Relaxed structures: Pm-3m ErMg(110) on P6/mmm TaB2(10-11)

4 cells of ErMg(110) on 6 of TaB2(10-11), with [1-1-2] along [2-1-1-3]; the film is strained by +0.7% and −1.8% in the plane and +0.2% along its normal. The learned potential PET-MAD placed the film on the substrate, for up to three pairs of terminations. DFT then relaxed up to 6 Å on each side of the interface, with the rest of the substrate held and the rest of the film rigid, and the same atoms of each slab alone.

The interface (72 B, 20 Er, 20 Mg and 36 Ta atoms), relaxed in r2SCAN+rVV10:
148
Lattice="-3.082 -8.5047 0 9.2459 0 0 0 0 38.4" pbc="T T F"
B 0.002 -6.666 7.216
B 3.084 -6.666 7.216
B 6.166 -6.666 7.216
B 1.543 -2.414 7.216
B 4.625 -2.414 7.216
B 7.707 -2.414 7.216
B -1.54 -6.013 7.492
B 1.542 -6.013 7.492
B 4.624 -6.013 7.492
B 0.001 -1.761 7.492
B 3.083 -1.761 7.492
B 6.165 -1.761 7.492
Ta -1.54 -8.447 7.622
Ta 1.542 -8.447 7.622
Ta 4.624 -8.447 7.622
Ta 0.001 -4.194 7.622
Ta 3.083 -4.194 7.622
Ta 6.165 -4.194 7.622
B -1.54 -4.918 9.258
B 1.542 -4.918 9.258
B 4.624 -4.918 9.258
B 0.001 -0.666 9.258
B 3.083 -0.666 9.258
B 6.165 -0.666 9.258
Ta 0.001 -6.734 9.613
Ta 3.083 -6.734 9.613
Ta 6.165 -6.734 9.613
Ta 1.542 -2.481 9.613
Ta 4.624 -2.481 9.613
Ta 7.706 -2.481 9.613
B 0 -4.327 9.936
B 3.082 -4.327 9.936
B 6.164 -4.327 9.936
B 1.541 -0.075 9.936
B 4.623 -0.075 9.936
B 7.705 -0.075 9.936
B -1.541 -7.432 11.328
B 1.541 -7.432 11.328
B 4.623 -7.432 11.328
B 0 -3.18 11.328
B 3.082 -3.18 11.328
B 6.164 -3.18 11.328
Ta -1.541 -5.023 11.67
Ta 1.541 -5.023 11.67
Ta 4.623 -5.023 11.67
Ta 0 -0.771 11.67
Ta 3.082 -0.771 11.67
Ta 6.164 -0.771 11.67
B 0 -6.873 12.019
B 3.082 -6.873 12.019
B 6.164 -6.873 12.019
B 1.541 -2.62 12.019
B 4.623 -2.62 12.019
B 7.705 -2.62 12.019
B 0 -5.756 13.404
B 3.082 -5.756 13.404
B 6.164 -5.756 13.404
B 1.541 -1.504 13.404
B 4.623 -1.504 13.404
B 7.705 -1.504 13.404
Ta -1.553 -7.601 13.746
Ta 1.533 -7.597 13.741
Ta 4.62 -7.595 13.741
Ta -0.013 -3.342 13.742
Ta 3.07 -3.347 13.736
Ta 6.155 -3.346 13.742
B -1.547 -5.186 14.098
B 1.544 -5.186 14.097
B 4.624 -5.187 14.098
B -0.002 -0.936 14.103
B 3.077 -0.934 14.092
B 6.166 -0.934 14.098
B -0.007 -8.31 15.496
B 3.078 -8.298 15.482
B 6.164 -8.308 15.495
B 1.522 -4.059 15.488
B 4.609 -4.053 15.49
B 7.686 -4.044 15.499
Ta -0.02 -5.907 15.804
Ta 3.08 -5.904 15.828
Ta 6.161 -5.907 15.848
Ta 1.54 -1.667 15.827
Ta 4.611 -1.657 15.807
Ta 7.694 -1.641 15.84
B 1.535 -7.72 16.149
B -1.537 -7.732 16.174
B 4.632 -7.724 16.189
B -0.032 -3.461 16.163
B 3.063 -3.488 16.174
B 6.149 -3.47 16.172
B -1.535 -6.583 17.67
B 1.557 -6.598 17.661
B 4.638 -6.609 17.725
B 3.047 -2.38 17.728
B -0.031 -2.339 17.694
B 6.141 -2.319 17.681
Ta -3.022 -8.441 17.809
Ta 0.017 -8.427 17.838
Ta 3.057 -8.411 17.785
Ta 1.478 -4.201 17.785
Ta 4.617 -4.165 17.811
Ta 7.664 -4.148 17.833
B 0.013 -6.008 18.145
B 4.581 -1.749 18.164
B 3.096 -5.997 18.312
B 1.521 -1.811 18.319
B 7.669 -1.714 18.32
B 6.178 -6.041 18.368
Mg 1.838 -6.92 20.157
Mg -0.347 -2.721 20.226
Er 4.861 -7.718 20.314
Er -1.105 -6.064 20.325
Er 2.779 -3.606 20.336
Er 5.766 -1.779 20.331
Mg 5.556 -4.769 20.474
Mg 1.908 -0.592 20.468
Mg 0.766 -4.807 22.873
Er 0.702 -8.011 22.98
Mg -2.438 -6.984 23.012
Er 3.793 -5.853 23.086
Er 6.943 -3.738 23.096
Mg 3.88 -2.642 23.069
Er 0.714 -1.635 23.144
Mg 6.904 -0.538 23.117
Er 5.353 -7.987 25.655
Mg 2.271 -6.924 25.655
Er -0.811 -5.861 25.655
Mg 5.353 -4.798 25.655
Er 2.271 -3.735 25.655
Mg -0.811 -2.672 25.655
Er 5.353 -1.609 25.655
Mg 2.271 -0.545 25.655
Mg -2.35 -6.929 28.305
Mg 0.732 -4.803 28.305
Mg 3.814 -2.676 28.305
Mg 6.896 -0.55 28.305
Er 0.728 -7.994 28.392
Er 3.81 -5.868 28.392
Er 6.892 -3.742 28.392
Er 0.728 -1.615 28.392
Er 5.361 -8.004 30.931
Er -0.803 -5.878 30.931
Er 2.279 -3.751 30.931
Er 5.361 -1.625 30.931
Mg 2.282 -6.94 31.081
Mg 5.364 -4.814 31.081
Mg -0.8 -2.688 31.081
Mg 2.282 -0.562 31.081

The strained slab of Pm-3m ErMg(110) alone (20 Er and 20 Mg atoms), relaxed in r2SCAN+rVV10:
40
Lattice="-3.082 -8.5047 0 9.2459 0 0 0 0 24" pbc="T T F"
Mg 2.278 -6.916 6.661
Mg 5.36 -4.79 6.662
Mg -0.804 -2.664 6.661
Mg 2.278 -0.538 6.661
Er 5.36 -7.98 6.88
Er -0.804 -5.853 6.88
Er 2.277 -3.727 6.88
Er 5.359 -1.601 6.88
Er 0.735 -7.976 9.301
Er 3.817 -5.85 9.301
Er 6.899 -3.723 9.301
Er 0.735 -1.598 9.301
Mg -2.347 -6.913 9.423
Mg 0.735 -4.787 9.423
Mg 3.817 -2.66 9.423
Mg 6.898 -0.534 9.423
Er 5.355 -7.972 12.002
Mg 2.273 -6.909 12.002
Er -0.809 -5.846 12.002
Mg 5.355 -4.783 12.002
Er 2.273 -3.72 12.002
Mg -0.809 -2.657 12.002
Er 5.355 -1.594 12.002
Mg 2.273 -0.53 12.002
Er 0.731 -7.979 14.739
Mg -2.347 -6.914 14.652
Er 3.813 -5.853 14.739
Mg 0.735 -4.788 14.652
Er 6.895 -3.727 14.739
Mg 3.817 -2.662 14.652
Er 0.731 -1.601 14.739
Mg 6.899 -0.535 14.652
Er 5.364 -7.989 17.278
Er -0.8 -5.862 17.278
Er 2.282 -3.736 17.278
Er 5.364 -1.61 17.278
Mg 2.285 -6.925 17.428
Mg 5.367 -4.799 17.428
Mg -0.797 -2.673 17.428
Mg 2.285 -0.547 17.428
